Relaxed surfaces of Mg3ZnTe4 (P3m1)

Miller indices refer to the conventional cell with roughly a = 4.2 Å, c = 13.7 Å. A slab's termination, or an adsorbate's site, needn't be the most stable one. Unless it was free, the lattice is the bulk crystal's, which may come from another functional.

A (11-20) slab (15 Mg, 20 Te and 5 Zn atoms), relaxed in r2SCAN+rVV10 with the first 8 atoms held:
40
Lattice="7.3479 0 0 0 13.9011 0 0 0 22.8046" pbc="T T F"
Te 2.449 0.105 11.402
Mg 0 1.451 11.402
Te 4.899 3.388 11.402
Mg 0 4.902 11.402
Te 2.449 6.806 11.402
Mg 0 8.32 11.402
Te 4.899 10.285 11.402
Zn 2.449 11.493 11.402
Te 2.369 0.196 6.543
Te 5.463 3.475 6.632
Te 1.905 7.076 6.601
Te 4.685 10.112 7.28
Mg 0.058 1.591 7.45
Mg 0.142 5.149 7.497
Mg 7.167 8.575 7.532
Zn 2.667 11.799 7.505
Mg 4.228 4.485 8.925
Mg 3.213 8.144 8.902
Mg 3.451 1.103 8.956
Te 1.538 3.4 9.241
Te 6.016 0.084 9.257
Te 5.939 6.805 9.334
Te 1.133 10.489 9.266
Zn 5.882 11.424 9.25
Te 6.016 0.084 13.547
Te 5.939 6.805 13.471
Te 1.133 10.489 13.539
Te 1.538 3.4 13.564
Zn 5.882 11.424 13.554
Mg 3.451 1.103 13.849
Mg 4.228 4.485 13.88
Mg 3.213 8.144 13.902
Mg 0.142 5.149 15.307
Mg 7.167 8.575 15.273
Zn 2.667 11.799 15.3
Mg 0.058 1.591 15.355
Te 4.685 10.112 15.525
Te 5.463 3.475 16.173
Te 1.905 7.076 16.203
Te 2.369 0.196 16.262

A (10-12) slab (12 Mg, 16 Te and 4 Zn atoms), relaxed in r2SCAN+rVV10 with the first 14 atoms held:
32
Lattice="4.2423 0 0 0 15.7236 0 0 0 26.3975" pbc="T T F"
Te 2.121 6.232 10.926
Te 0 14.141 10.951
Mg 0 3.922 11.09
Mg 2.121 11.856 11.129
Te 2.121 2.011 11.466
Te 0 10.094 11.583
Mg 2.121 14.907 12.741
Zn 2.121 6.155 13.656
Te 0 4.515 14.174
Te 2.121 12.424 14.199
Mg 2.121 2.205 14.339
Mg 0 10.139 14.377
Te 0 0.294 14.714
Te 2.121 8.377 14.831
Te 2.121 15.641 7.546
Te 0 7.75 7.669
Zn 2.121 9.323 7.847
Mg 0 13.714 8.057
Te 0 3.591 8.192
Mg 2.121 5.265 8.24
Te 2.121 11.792 8.152
Mg 0 0.876 9.247
Zn 0 7.857 10.348
Mg 0 13.376 15.924
Zn 0 4.482 16.921
Te 2.121 2.809 17.243
Mg 0 0.739 17.452
Mg 2.121 7.625 17.452
Te 0 10.617 17.524
Te 2.121 14.629 18.144
Mg 2.121 11.984 18.372
Te 0 6.391 18.618

A (11-21) slab (30 Mg, 40 Te and 10 Zn atoms), relaxed in r2SCAN+rVV10 with the first 30 atoms held:
80
Lattice="14.534 0 0 -3.7148 14.2185 0 0 0 24.8044" pbc="T T F"
Mg 2.831 4.537 10.542
Mg 0.973 11.646 10.542
Te 5.271 2.643 10.829
Te 3.414 9.752 10.829
Mg 6.1 5.391 11.057
Mg 4.243 12.5 11.057
Te 9.218 1.143 11.354
Te 7.361 8.252 11.354
Zn 9.755 3.814 11.536
Zn 7.897 10.924 11.536
Te 12.158 4.442 11.915
Te 10.301 11.552 11.915
Mg 0.15 0.039 12.118
Mg -1.708 7.148 12.118
Te 1.383 2.893 12.41
Te -0.474 10.002 12.41
Mg 3.45 0.901 12.639
Mg 1.593 8.011 12.639
Te 4.033 6.117 12.926
Te 2.175 13.226 12.926
Mg 6.719 1.756 13.154
Mg 4.862 8.865 13.154
Te 7.98 4.616 13.451
Te 6.123 11.726 13.451
Zn 10.374 0.179 13.633
Zn 8.516 7.288 13.633
Te 12.778 0.807 14.012
Te 10.92 7.916 14.012
Mg 13.445 3.513 14.215
Mg 11.588 10.622 14.215
Te 9.42 1.488 7.175
Te 12.822 4.633 7.3
Te 10.898 12.04 7.299
Zn 10.539 3.711 7.868
Te 0.264 9.7 7.887
Te 2.088 2.814 8.109
Mg 0.751 0.353 8.278
Mg -1.112 7.204 8.26
Te 4.576 6.413 8.574
Te 2.478 13.248 8.636
Mg 4.043 0.954 8.934
Mg 2.249 8.027 8.91
Zn 10.597 0.288 9.127
Mg 7.44 1.44 9.168
Mg -2.063 10.813 9.237
Te 6.719 11.73 9.228
Te 8.538 4.797 9.329
Mg 5.566 8.898 9.309
Zn 9.448 12.321 9.391
Mg -0.589 3.654 9.693
Te 11.452 8.266 9.814
Te 13.044 0.887 9.851
Zn 9.263 7.13 9.958
Te 0.649 6.334 10.422
Te -1.275 13.469 10.41
Te -1.652 13.314 14.406
Te 0.407 6.073 14.585
Te 2.738 9.621 14.869
Mg 1.98 3.676 15.091
Mg 0.277 11.163 15.065
Te 4.737 2.827 15.201
Zn 9.711 3.75 15.206
Te 8.719 1.248 15.418
Te 6.763 8.153 15.363
Mg 3.649 12.285 15.397
Mg 4.947 5.957 15.561
Zn 7.336 11.138 15.922
Mg 12.54 6.928 15.992
Mg 10.552 13.984 16.06
Te 9.843 11.332 16.394
Mg 3.095 0.633 16.493
Te 11.777 4.274 16.499
Mg 6.304 1.035 16.584
Mg 1.325 7.837 16.597
Mg 4.601 9.073 17.04
Te -0.952 9.373 16.961
Te 0.896 2.128 17.153
Te 1.368 13 17.302
Te 5.374 11.655 17.534
Te 3.514 6.638 17.828

A (10-12) slab (18 Mg, 24 Te and 6 Zn atoms), relaxed in r2SCAN+rVV10 with the first 16 atoms held:
48
Lattice="4.2423 0 0 0 15.7236 0 0 0 32.8937" pbc="T T F"
Zn 2.121 6.155 13.656
Te 0 4.515 14.174
Te 2.121 12.424 14.199
Mg 2.121 2.205 14.339
Mg 0 10.139 14.377
Te 0 0.294 14.714
Te 2.121 8.377 14.831
Mg 0 13.19 15.989
Zn 0 4.438 16.904
Te 2.121 2.798 17.422
Te 0 10.707 17.447
Mg 0 0.488 17.587
Mg 2.121 8.422 17.625
Te 2.121 14.301 17.962
Te 0 6.66 18.079
Mg 2.121 11.473 19.237
Te 2.121 15.633 7.49
Te 0 7.704 7.7
Zn 2.121 9.28 7.819
Te 2.121 11.783 7.843
Mg 0 13.708 7.985
Te 0 3.568 8.166
Mg 2.121 5.263 8.352
Mg 0 0.82 9.206
Zn 0 7.86 10.391
Mg 2.121 11.869 10.735
Te 0 14.091 10.911
Mg 0 3.754 10.997
Te 2.121 6.272 11.028
Te 2.121 1.932 11.478
Te 0 10.144 11.489
Mg 2.121 14.864 12.711
Zn 2.121 2.717 20.09
Te 0 1.169 20.699
Te 2.121 8.956 20.797
Mg 2.121 14.552 20.845
Mg 0 6.725 20.878
Te 0 12.541 21.066
Te 2.121 4.914 21.377
Mg 0 9.941 22.476
Zn 0 1.067 23.423
Te 2.121 15.085 23.707
Mg 0 13.02 23.824
Mg 2.121 4.18 23.994
Te 0 7.154 24.104
Te 2.121 11.198 24.59
Mg 2.121 8.545 24.894
Te 0 2.926 25.162

A (11-20) slab (24 Mg, 32 Te and 8 Zn atoms), relaxed in r2SCAN+rVV10 with the first 16 atoms held:
64
Lattice="7.3479 0 0 0 13.9011 0 0 0 29.1681" pbc="T T F"
Te 6.123 0.105 13.523
Mg 3.674 1.451 13.523
Te 1.225 3.388 13.523
Mg 3.674 4.902 13.523
Te 6.123 6.806 13.523
Mg 3.674 8.32 13.523
Te 1.225 10.285 13.523
Zn 6.123 11.493 13.523
Te 2.449 0.105 15.645
Mg 0 1.451 15.645
Te 4.899 3.388 15.645
Mg 0 4.902 15.645
Te 2.449 6.806 15.645
Mg 0 8.32 15.645
Te 4.899 10.285 15.645
Zn 2.449 11.493 15.645
Te 2.315 0.119 6.431
Te 5.568 3.477 6.524
Te 1.855 7.145 6.465
Te 4.67 10.126 7.346
Mg 0.089 1.59 7.413
Mg 0.208 5.161 7.439
Zn 2.595 11.773 7.507
Mg 7.161 8.58 7.556
Mg 3.245 8.026 8.75
Mg 3.341 0.988 8.865
Mg 4.381 4.317 8.884
Te 5.958 0.088 9.19
Te 1.636 3.419 9.168
Te 5.951 6.775 9.332
Te 1.124 10.477 9.302
Zn 5.929 11.425 9.263
Te 2.394 0.11 11.325
Te 2.371 6.918 11.298
Mg 7.235 1.408 11.374
Te 5.087 3.416 11.417
Mg 0.17 4.966 11.412
Mg 7.28 8.38 11.477
Te 4.894 10.31 11.526
Zn 2.465 11.479 11.497
Te 1.22 10.31 17.642
Mg 3.606 8.38 17.691
Zn 6.139 11.479 17.671
Te 6.068 0.11 17.844
Mg 3.561 1.408 17.794
Te 1.413 3.416 17.752
Mg 3.844 4.966 17.756
Te 6.045 6.918 17.87
Te 2.277 6.775 19.836
Te 4.798 10.477 19.866
Zn 2.255 11.425 19.905
Te 2.284 0.088 19.978
Te 5.31 3.419 20
Mg 7.015 0.988 20.303
Mg 0.707 4.317 20.284
Mg 6.919 8.026 20.418
Mg 3.487 8.58 21.612
Mg 3.882 5.161 21.729
Zn 6.269 11.773 21.661
Mg 3.763 1.59 21.755
Te 0.996 10.126 21.822
Te 1.894 3.477 22.644
Te 5.989 0.119 22.737
Te 5.529 7.145 22.703
